Relaxed surfaces of Ti3W2C4N (R-3m)

Miller indices refer to the conventional cell with roughly a = 3.0 Å, c = 38.1 Å. A slab's termination, or an adsorbate's site, needn't be the most stable one. Unless it was free, the lattice is the bulk crystal's, which may come from another functional.

A (01-12) slab (12 C, 3 N, 9 Ti and 6 W atoms), relaxed in RPBE:
30
Lattice="3.0333 0 0 0 12.9712 0 0 0 24.1173" pbc="T T F"
W 0 9.862 7.656
C 1.517 8.437 8.053
C 1.517 11.122 8.429
Ti 0 7.172 8.894
N 1.517 5.784 9.474
Ti 0 12.204 9.525
W 1.517 9.55 10.067
Ti 0 4.474 10.256
C 1.517 0.451 10.419
C 1.517 3.059 10.712
C 0 8.154 10.722
C 0 10.759 11.062
W 0 1.654 11.411
Ti 1.517 6.833 11.398
N 0 5.422 12.059
Ti 1.517 11.907 12.059
Ti 1.517 4.011 12.719
W 0 9.189 12.706
C 0 0.085 13.055
C 0 2.69 13.395
C 1.517 7.784 13.406
C 1.517 10.392 13.698
Ti 0 6.37 13.861
W 1.517 1.293 14.05
N 1.517 5.059 14.643
Ti 0 11.61 14.592
Ti 0 3.672 15.224
C 1.517 12.693 15.689
C 1.517 2.406 16.064
W 0 0.981 16.462

A (01-12) slab with N added as an adsorbate (24 C, 7 N, 18 Ti and 12 W atoms), relaxed in RPBE with the first 40 atoms held:
61
Lattice="6.0665 0 0 0 12.9712 0 0 0 24.1173" pbc="T T F"
W 0 9.862 6.406
W 3.033 9.862 6.406
C 1.517 8.437 6.803
C 4.55 8.437 6.803
C 1.517 11.122 7.179
C 4.55 11.122 7.179
Ti 0 7.172 7.644
Ti 3.033 7.172 7.644
N 1.517 5.784 8.224
N 4.55 5.784 8.224
Ti 0 12.204 8.275
Ti 3.033 12.204 8.275
W 1.517 9.55 8.817
W 4.55 9.55 8.817
Ti 0 4.474 9.006
Ti 3.033 4.474 9.006
C 1.517 0.451 9.169
C 4.55 0.451 9.169
C 1.517 3.059 9.462
C 4.55 3.059 9.462
C 0 8.154 9.472
C 3.033 8.154 9.472
C 0 10.759 9.812
C 3.033 10.759 9.812
Ti 1.517 6.833 10.148
Ti 4.55 6.833 10.148
W 0 1.654 10.161
W 3.033 1.654 10.161
N 0 5.422 10.809
N 3.033 5.422 10.809
Ti 1.517 11.907 10.809
Ti 4.55 11.907 10.809
Ti 1.517 4.011 11.469
Ti 4.55 4.011 11.469
W 0 9.189 11.456
W 3.033 9.189 11.456
C 0 0.085 11.805
C 3.033 0.085 11.805
C 1.517 7.784 12.156
C 4.55 7.784 12.156
C 3.042 2.692 12.128
C 6.058 2.692 12.128
C 4.55 10.399 12.449
C 1.517 10.398 12.452
Ti 0.004 6.367 12.616
Ti 3.029 6.367 12.615
W 1.517 1.3 12.748
W 4.55 1.29 12.808
Ti 3.052 11.639 13.344
Ti 6.047 11.639 13.344
N 1.517 5.049 13.382
N 4.55 5.043 13.396
Ti 3.06 3.63 13.973
Ti 6.04 3.63 13.974
C 1.517 12.76 14.316
C 4.55 12.731 14.487
C 1.517 2.385 14.675
C 4.55 2.365 14.85
W 0.128 0.962 15.374
W 2.905 0.962 15.374
N 1.517 0.799 16.727

A (01-12) slab with N added as an adsorbate (24 C, 7 N, 18 Ti and 12 W atoms), relaxed in RPBE with the first 40 atoms held:
61
Lattice="6.0665 0 0 0 12.9712 0 0 0 24.1173" pbc="T T F"
W 0 9.862 6.406
W 3.033 9.862 6.406
C 1.517 8.437 6.803
C 4.55 8.437 6.803
C 1.517 11.122 7.179
C 4.55 11.122 7.179
Ti 0 7.172 7.644
Ti 3.033 7.172 7.644
N 1.517 5.784 8.224
N 4.55 5.784 8.224
Ti 0 12.204 8.275
Ti 3.033 12.204 8.275
W 1.517 9.55 8.817
W 4.55 9.55 8.817
Ti 0 4.474 9.006
Ti 3.033 4.474 9.006
C 1.517 0.451 9.169
C 4.55 0.451 9.169
C 1.517 3.059 9.462
C 4.55 3.059 9.462
C 0 8.154 9.472
C 3.033 8.154 9.472
C 0 10.759 9.812
C 3.033 10.759 9.812
Ti 1.517 6.833 10.148
Ti 4.55 6.833 10.148
W 0 1.654 10.161
W 3.033 1.654 10.161
N 0 5.422 10.809
N 3.033 5.422 10.809
Ti 1.517 11.907 10.809
Ti 4.55 11.907 10.809
Ti 1.517 4.011 11.469
Ti 4.55 4.011 11.469
W 0 9.189 11.456
W 3.033 9.189 11.456
C 0 0.085 11.805
C 3.033 0.085 11.805
C 1.517 7.784 12.156
C 4.55 7.784 12.156
C 0.006 2.694 12.157
C 3.028 2.694 12.157
C 1.517 10.39 12.449
C 4.55 10.384 12.439
Ti 0.005 6.375 12.609
Ti 3.029 6.376 12.609
W 1.517 1.27 12.813
W 4.55 1.293 12.809
Ti 3.045 11.6 13.343
Ti 6.055 11.6 13.343
N 4.55 5.042 13.411
N 1.517 5.053 13.382
Ti 3.046 3.705 13.965
Ti 6.054 3.704 13.965
C 1.517 12.736 14.387
C 4.55 12.6 14.494
C 4.55 2.404 14.802
W 3.077 0.968 15.205
W 6.023 0.968 15.206
C 1.517 2.63 15.21
N 1.517 1.852 16.32
